Relaxed crystal structures

OsF4 (Fdd2), relaxed in r2SCAN+rVV10:
{"group": "Fdd2", "cell": {"a": 9.795, "b": 9.372, "c": 5.521}, "sites": [["Os", "8a", 0, 0, 0], ["F", "16b", 0.1607, 0.1296, -0.0103], ["F", "16b", 0.9113, 0.123, 0.2119]]}

OsF5 (C2221), relaxed in r2SCAN+rVV10:
{"group": "C222_1", "cell": {"a": 13.925, "b": 4.819, "c": 4.654}, "sites": [["Os", "4a", 0.8951, 0, 0], ["F", "4b", 0, 0.1591, 0.25], ["F", "8c", 0.8057, 0.1574, 0.2365], ["F", "8c", 0.9018, 0.6862, 0.2329]]}

OsOF3 (Cc), relaxed in r2SCAN+rVV10:
{"group": "Cc", "cell": {"a": 5.541, "b": 9.089, "c": 5.557, "beta": 119.61}, "sites": [["Os", "4a", 0, 0.8862, 0], ["O", "4a", 0.8751, 0.0047, 0.6995], ["F", "4a", 0.1601, 0.7422, 0.3262], ["F", "4a", 0.3344, -0.0121, 0.1833], ["F", "4a", 0.1647, 0.7567, 0.8613]]}

OsO2F (Cc), relaxed in r2SCAN+rVV10:
{"group": "Cc", "cell": {"a": 8.481, "b": 4.98, "c": 5.309, "beta": 123.36}, "sites": [["Os", "4a", 0.25, 0.2247, 0], ["O", "4a", 0.4927, 0.3662, 0.2468], ["O", "4a", 0.3142, 0.93, 0.2506], ["F", "4a", 0.1743, 0.4241, 0.2578]]}

OsO2F (C2/c), relaxed in r2SCAN+rVV10:
{"group": "C2/c", "cell": {"a": 9.11, "b": 5.079, "c": 5.265, "beta": 123.76}, "sites": [["Os", "4c", 0.25, 0.25, 0], ["F", "4e", 0.5, 0.3835, 0.25], ["O", "8f", 0.2109, 0.4771, 0.2333]]}

OsO2F (C2), relaxed in r2SCAN+rVV10:
{"group": "C2", "cell": {"a": 8.418, "b": 5.007, "c": 5.294, "beta": 123.05}, "sites": [["Os", "4c", 0.2493, 0.25, 0.7237], ["O", "2a", 0, 0.849, 0], ["O", "2b", 0, 0.1152, 0.5], ["O", "4c", 0.3218, 0.0584, 0.5019], ["F", "4c", 0.1804, 0.4132, 0.0064]]}

OsOF3 (Aem2), relaxed in r2SCAN:
{"group": "Aem2", "cell": {"a": 4.755, "b": 5.506, "c": 9.893}, "sites": [["Os", "4c", 0.2267, 0.25, 0], ["O", "4a", 0, 0, 0.0546], ["F", "4b", 0.5, 0, 0.4242], ["F", "4c", 0.0625, 0.25, 0.8277], ["F", "4c", 0.4555, 0.25, 0.1539]]}

Os2O5 (C2/c), relaxed in r2SCAN:
{"group": "C2/c", "cell": {"a": 12.352, "b": 4.737, "c": 5.319, "beta": 102.07}, "sites": [["Os", "8f", 0.141, 0.2443, 0.283], ["O", "4e", 0, 0.4087, 0.25], ["O", "8f", 0.104, 0.9367, 0.4678], ["O", "8f", 0.2015, 0.4193, 0.631]]}

OsOF3 (Cc), relaxed in r2SCAN:
{"group": "Cc", "cell": {"a": 5.69, "b": 9.153, "c": 5.573, "beta": 120.12}, "sites": [["Os", "4a", 0, 0.8863, 0], ["O", "4a", 0.8801, 0.0074, 0.7031], ["F", "4a", 0.1614, 0.7386, 0.3206], ["F", "4a", 0.1552, 0.7599, 0.8539], ["F", "4a", 0.3297, 0.9845, 0.1889]]}

OsNF2 (Cc), relaxed in r2SCAN:
{"group": "Cc", "cell": {"a": 9.027, "b": 5.065, "c": 5.432, "beta": 123.31}, "sites": [["Os", "4a", 0.25, 0.2139, 0], ["F", "4a", 0.4861, 0.3935, 0.2485], ["N", "4a", 0.2826, 0.962, 0.2524], ["F", "4a", 0.1721, 0.4552, 0.2317]]}

OsO2F (C2221), relaxed in r2SCAN:
{"group": "C222_1", "cell": {"a": 8.415, "b": 4.75, "c": 4.532}, "sites": [["Os", "4a", 0.8177, 0, 0], ["F", "4b", 0, 0.1659, 0.25], ["O", "8c", 0.6766, 0.1793, 0.2496]]}

OsO2F (C2), relaxed in r2SCAN+rVV10:
{"group": "C2", "cell": {"a": 8.23, "b": 4.839, "c": 4.501, "beta": 92.12}, "sites": [["Os", "4c", 0.841, 0, 0.7263], ["O", "2a", 0, 0.1318, 0], ["O", "2b", 0, 0.835, 0.5], ["O", "4c", 0.6784, 0.821, 0.4901], ["F", "4c", 0.668, 0.157, 1.003]]}

OsO2F (C2221), relaxed in r2SCAN+rVV10:
{"group": "C222_1", "cell": {"a": 4.734, "b": 8.348, "c": 4.52}, "sites": [["Os", "4b", 0, 0.1822, 0.25], ["O", "8c", 0.1781, 0.3247, 0.5006], ["F", "4a", 0.831, 0, 0]]}

OsO2F (P21/c), relaxed in r2SCAN+rVV10:
{"group": "P2_1/c", "cell": {"a": 7.324, "b": 4.607, "c": 5.415, "beta": 96.13}, "sites": [["Os", "4e", 0.8177, 0.9915, 0.8177], ["O", "4e", 0.7478, 0.7094, 0.0306], ["O", "4e", 0.93, 0.1923, 0.1307], ["F", "4e", 0.6022, 0.211, 0.8041]]}

OsO2F (P212121), relaxed in r2SCAN+rVV10:
{"group": "P2_12_12_1", "cell": {"a": 5.119, "b": 5.29, "c": 7.18}, "sites": [["Os", "4a", 0.7394, 0.0264, -0.0012], ["O", "4a", 0.3499, 0.4825, 0.249], ["O", "4a", 0.9337, 0.309, 0.0603], ["F", "4a", 0.5678, 0.6854, 0.9415]]}
